Relaxed structures: P-62m NaO(10-10) on Pnma GeSe(001)

3 cells of NaO(10-10) on 2 of GeSe(001), with [1-213] along [010]; the film is strained by +2.3% and +0.1% in the plane and −0.6% along its normal. The learned potential PET-MAD placed the film on the substrate, for up to three pairs of terminations. DFT then relaxed up to 6 Å on each side of the interface, with the rest of the substrate held and the rest of the film rigid, and the same atoms of each slab alone.

The interface (40 Ge, 72 Na, 72 O and 40 Se atoms), relaxed in r2SCAN+rVV10:
224
Lattice="7.5709 0 0 0 10.9043 0 0 0 57.6" pbc="T T F"
Ge 2.84 0.512 6.745
Ge 6.625 0.512 6.745
Se 2.836 9.196 8.025
Se 6.622 9.196 8.025
Se 0.948 1.534 8.105
Se 4.733 1.534 8.105
Ge 0.944 4.102 8.57
Ge 4.729 4.102 8.57
Ge 0.943 9.579 9.705
Ge 4.728 9.579 9.705
Se 2.836 3.809 10.239
Se 6.622 3.809 10.239
Se 0.948 7.088 10.319
Se 4.733 7.088 10.319
Ge 2.839 1.29 10.89
Ge 6.625 1.29 10.89
Ge 2.841 6.818 12.015
Ge 6.627 6.818 12.015
Se 0.946 1.612 12.577
Se 4.732 1.612 12.577
Se 2.839 9.292 12.68
Se 6.625 9.292 12.68
Ge 0.946 4.108 13.16
Ge 4.732 4.108 13.16
Ge 0.946 9.56 14.382
Ge 4.732 9.56 14.382
Se 2.839 3.84 14.862
Se 6.625 3.84 14.862
Se 0.946 7.064 14.965
Se 4.732 7.064 14.965
Ge 2.839 1.344 15.445
Ge 6.625 1.344 15.445
Ge 2.839 6.796 16.668
Ge 6.625 6.796 16.668
Se 0.946 1.612 17.148
Se 4.732 1.612 17.148
Se 2.839 9.292 17.251
Se 6.625 9.292 17.251
Ge 0.946 4.108 17.731
Ge 4.732 4.108 17.731
Ge 0.946 9.56 18.954
Ge 4.732 9.56 18.954
Se 2.839 3.84 19.433
Se 6.625 3.84 19.433
Se 0.946 7.064 19.537
Se 4.732 7.064 19.537
Ge 2.839 1.344 20.016
Ge 6.625 1.344 20.016
Ge 2.839 6.796 21.239
Ge 6.625 6.796 21.239
Se 0.946 1.612 21.719
Se 4.732 1.612 21.719
Se 2.839 9.292 21.822
Se 6.625 9.292 21.822
Ge 0.946 4.108 22.302
Ge 4.732 4.108 22.302
Ge 0.946 9.56 23.525
Ge 4.732 9.56 23.525
Se 2.839 3.84 24.004
Se 6.625 3.84 24.004
Se 0.939 7.085 24.14
Se 4.716 7.08 24.209
Ge 2.932 1.347 24.534
Ge 6.586 1.347 24.494
Ge 6.642 6.822 25.868
Ge 2.821 6.843 25.951
Se 0.952 1.589 26.222
Se 2.8 9.427 26.242
Se 4.791 1.62 26.26
Se 6.59 9.393 26.263
Ge 4.727 3.999 27.188
Ge 1.186 3.996 27.259
Ge 0.912 10.245 27.667
Ge 4.704 9.534 27.985
Se 4.615 7.203 28.489
Se 6.747 3.478 28.737
Se 0.896 6.992 28.679
Se 2.966 3.175 28.864
Ge 6.822 5.703 29.972
Na 3.738 0.453 30.122
Ge 2.662 6.514 30.317
Na 4.829 4.341 31.305
O 0.428 4.943 31.344
Na 0.32 8.387 31.262
O 3.443 9.382 31.353
Na 7.308 0.759 31.458
Na 4.909 7.673 31.542
O 2.61 8.147 31.491
Na 2.19 3.669 31.626
O 5.136 1.128 31.676
O 5.89 2.439 31.751
O 1.057 6.215 31.758
O 6.396 8.355 33.141
O 7.269 9.604 33.098
O 1.238 1.068 33.22
O 4.688 5.867 33.217
Na 2.063 9.8 33.155
Na 4.993 10.302 33.151
O 3.751 4.668 33.289
Na 6.982 6.063 33.275
O 2.021 2.346 33.412
Na 4.358 2.336 33.377
Na 7.365 2.974 33.378
Na 2.498 6.617 33.425
Na 7.249 0.406 34.8
Na 4.774 7.713 34.814
Na 2.165 4.063 34.872
O 7.547 4.718 35.013
O 0.873 5.963 35.045
O 2.545 8.353 34.983
O 3.445 9.593 34.984
O 5.055 1.016 35.074
O 5.926 2.28 35.084
Na 0.146 8.329 35.127
Na 2.6 1.002 35.207
Na 5.138 4.63 35.194
Na 0.093 2.847 36.61
Na 2.617 6.481 36.61
Na 5.14 10.116 36.61
O 0.908 0.469 36.781
O 2.49 2.885 36.784
O 3.431 4.104 36.781
O 5.013 6.52 36.784
O 5.955 7.738 36.781
O 7.537 10.155 36.784
Na 4.715 2.238 36.956
Na 7.238 5.872 36.956
Na 2.191 9.507 36.956
O 4.662 0.49 38.533
Na 7.001 0.604 38.534
Na 2.382 1.19 38.533
O 6.3 2.885 38.534
O 7.186 4.125 38.533
Na 1.954 4.238 38.534
Na 4.905 4.825 38.533
O 1.252 6.52 38.534
O 2.138 7.76 38.533
Na 4.478 7.873 38.534
Na 7.429 8.459 38.533
O 3.776 10.155 38.534
Na 4.715 2.235 40.112
Na 7.238 5.87 40.112
Na 2.191 9.505 40.112
O 0.908 0.469 40.288
O 2.49 2.886 40.282
O 3.432 4.103 40.288
O 5.013 6.521 40.282
O 5.955 7.738 40.288
O 7.537 10.155 40.282
Na 0.094 2.845 40.455
Na 2.618 6.479 40.455
Na 5.141 10.114 40.455
Na 2.617 1.029 41.866
Na 5.14 4.664 41.866
Na 0.093 8.299 41.866
O 5.013 1.068 42.04
O 5.955 2.286 42.037
O 7.537 4.703 42.04
O 0.908 5.921 42.037
O 2.49 8.338 42.04
O 3.431 9.556 42.037
Na 7.238 0.42 42.211
Na 2.191 4.055 42.211
Na 4.715 7.69 42.211
O 1.252 1.068 43.789
O 2.138 2.307 43.789
Na 4.478 2.421 43.789
Na 7.429 3.007 43.788
O 3.776 4.703 43.789
O 4.662 5.942 43.789
Na 7.001 6.056 43.789
Na 2.382 6.642 43.788
O 6.3 8.338 43.789
O 7.186 9.577 43.789
Na 1.954 9.691 43.789
Na 4.905 10.277 43.788
Na 7.238 0.418 45.368
Na 2.191 4.053 45.368
Na 4.715 7.688 45.368
O 5.013 1.068 45.537
O 5.955 2.286 45.543
O 7.537 4.703 45.537
O 0.908 5.921 45.543
O 2.49 8.338 45.537
O 3.432 9.555 45.543
Na 2.618 1.027 45.711
Na 5.141 4.662 45.711
Na 0.094 8.297 45.711
Na 0.1 2.843 47.125
Na 2.624 6.478 47.125
Na 5.147 10.113 47.125
O 0.895 0.48 47.266
O 2.525 2.867 47.261
O 3.419 4.115 47.266
O 5.049 6.502 47.261
O 5.942 7.75 47.266
O 0.002 10.137 47.261
Na 4.715 2.245 47.483
Na 7.239 5.879 47.483
Na 2.191 9.514 47.483
Na 6.985 0.609 48.966
Na 1.937 4.244 48.966
Na 4.461 7.878 48.966
Na 2.385 1.192 49.055
O 6.326 2.867 49.139
Na 4.908 4.826 49.055
O 1.279 6.502 49.139
Na 7.432 8.461 49.055
O 3.802 10.136 49.139
O 4.656 0.495 49.153
O 7.18 4.13 49.153
O 2.132 7.764 49.153
O 2.505 2.907 50.648
O 5.029 6.542 50.648
O 7.553 10.177 50.648
O 0.842 0.512 50.686
Na 4.602 2.328 50.651
O 3.366 4.146 50.686
Na 7.125 5.963 50.651
O 5.889 7.781 50.686
Na 2.078 9.597 50.651
Na 0.362 2.64 50.876
Na 2.886 6.274 50.876
Na 5.409 9.909 50.876

The strained slab of P-62m NaO(10-10) alone (72 Na and 72 O atoms), relaxed in r2SCAN+rVV10:
144
Lattice="7.5709 0 0 0 10.9043 0 0 0 33.6" pbc="T T F"
Na 2.898 0.821 7.074
Na 5.421 4.455 7.074
Na 0.374 8.091 7.074
Na 7.129 0.522 7.316
O 5.036 1.09 7.301
O 5.901 2.333 7.277
Na 2.08 4.157 7.317
O 7.559 4.725 7.301
O 0.853 5.968 7.277
Na 4.604 7.791 7.317
O 2.512 8.36 7.301
O 3.377 9.603 7.277
O 1.284 1.06 8.809
O 2.138 2.318 8.802
O 3.807 4.695 8.809
O 4.662 5.953 8.802
O 6.33 8.33 8.809
O 7.186 9.587 8.802
Na 7.434 3.017 8.89
Na 2.387 6.652 8.89
Na 4.911 10.287 8.89
Na 4.465 2.432 8.981
Na 6.989 6.067 8.982
Na 1.942 9.702 8.981
Na 7.242 0.433 10.463
Na 2.195 4.068 10.463
Na 4.719 7.703 10.463
O 5.052 1.058 10.701
O 5.946 2.309 10.698
O 0.005 4.693 10.701
O 0.898 5.944 10.699
O 2.529 8.327 10.701
O 3.422 9.579 10.699
Na 2.628 1.03 10.819
Na 5.152 4.665 10.818
Na 0.105 8.299 10.819
Na 0.096 2.854 12.248
Na 2.619 6.489 12.248
Na 5.143 10.124 12.248
O 0.91 0.477 12.419
O 2.492 2.893 12.422
O 3.434 4.111 12.419
O 5.016 6.528 12.422
O 5.957 7.746 12.419
O 7.539 10.163 12.422
Na 4.717 2.245 12.593
Na 7.24 5.88 12.593
Na 2.193 9.515 12.593
O 4.664 0.498 14.171
Na 7.004 0.611 14.171
Na 2.384 1.198 14.17
O 6.302 2.893 14.171
O 7.188 4.133 14.171
Na 1.956 4.246 14.171
Na 4.908 4.832 14.17
O 1.255 6.528 14.171
O 2.141 7.767 14.171
Na 4.48 7.881 14.171
Na 7.431 8.467 14.17
O 3.778 10.163 14.171
Na 4.717 2.243 15.75
Na 7.241 5.878 15.75
Na 2.194 9.513 15.75
O 0.911 0.476 15.925
O 2.492 2.893 15.919
O 3.434 4.111 15.925
O 5.016 6.528 15.919
O 5.958 7.746 15.925
O 7.539 10.163 15.919
Na 0.096 2.852 16.093
Na 2.62 6.487 16.093
Na 5.144 10.122 16.093
Na 2.619 1.037 17.503
Na 5.143 4.672 17.503
Na 0.096 8.307 17.503
O 5.016 1.076 17.677
O 5.957 2.294 17.674
O 7.539 4.711 17.677
O 0.91 5.929 17.674
O 2.492 8.345 17.677
O 3.434 9.563 17.674
Na 7.24 0.428 17.849
Na 2.193 4.063 17.849
Na 4.717 7.697 17.849
O 1.255 1.076 19.427
O 2.141 2.315 19.426
Na 4.48 2.429 19.427
Na 7.431 3.015 19.426
O 3.778 4.711 19.427
O 4.664 5.95 19.426
Na 7.004 6.064 19.427
Na 2.384 6.65 19.426
O 6.302 8.345 19.427
O 7.188 9.585 19.426
Na 1.956 9.698 19.427
Na 4.908 10.285 19.426
Na 7.241 0.426 21.005
Na 2.194 4.061 21.005
Na 4.717 7.695 21.005
O 5.016 1.076 21.175
O 5.958 2.294 21.181
O 7.539 4.711 21.175
O 0.911 5.928 21.181
O 2.492 8.346 21.175
O 3.434 9.563 21.181
Na 2.62 1.035 21.348
Na 5.144 4.67 21.348
Na 0.096 8.305 21.348
Na 0.103 2.851 22.762
Na 2.626 6.486 22.762
Na 5.15 10.121 22.762
O 0.898 0.488 22.903
O 2.528 2.875 22.898
O 3.421 4.122 22.903
O 5.051 6.51 22.898
O 5.945 7.757 22.903
O 0.004 10.145 22.898
Na 4.717 2.252 23.12
Na 7.241 5.887 23.12
Na 2.194 9.522 23.12
Na 6.987 0.617 24.603
Na 1.94 4.251 24.603
Na 4.463 7.886 24.603
Na 2.387 1.199 24.692
Na 4.91 4.834 24.692
Na 7.434 8.469 24.692
O 4.658 0.503 24.791
O 6.329 2.874 24.777
O 7.182 4.137 24.791
O 1.281 6.509 24.777
O 2.135 7.772 24.791
O 3.805 10.144 24.777
O 0.844 0.519 26.324
Na 4.604 2.336 26.289
O 2.508 2.915 26.285
O 3.368 4.154 26.324
Na 7.128 5.97 26.289
O 5.031 6.55 26.285
O 5.892 7.789 26.324
Na 2.081 9.605 26.289
O 7.555 10.184 26.285
Na 0.364 2.647 26.513
Na 2.888 6.282 26.513
Na 5.412 9.917 26.513
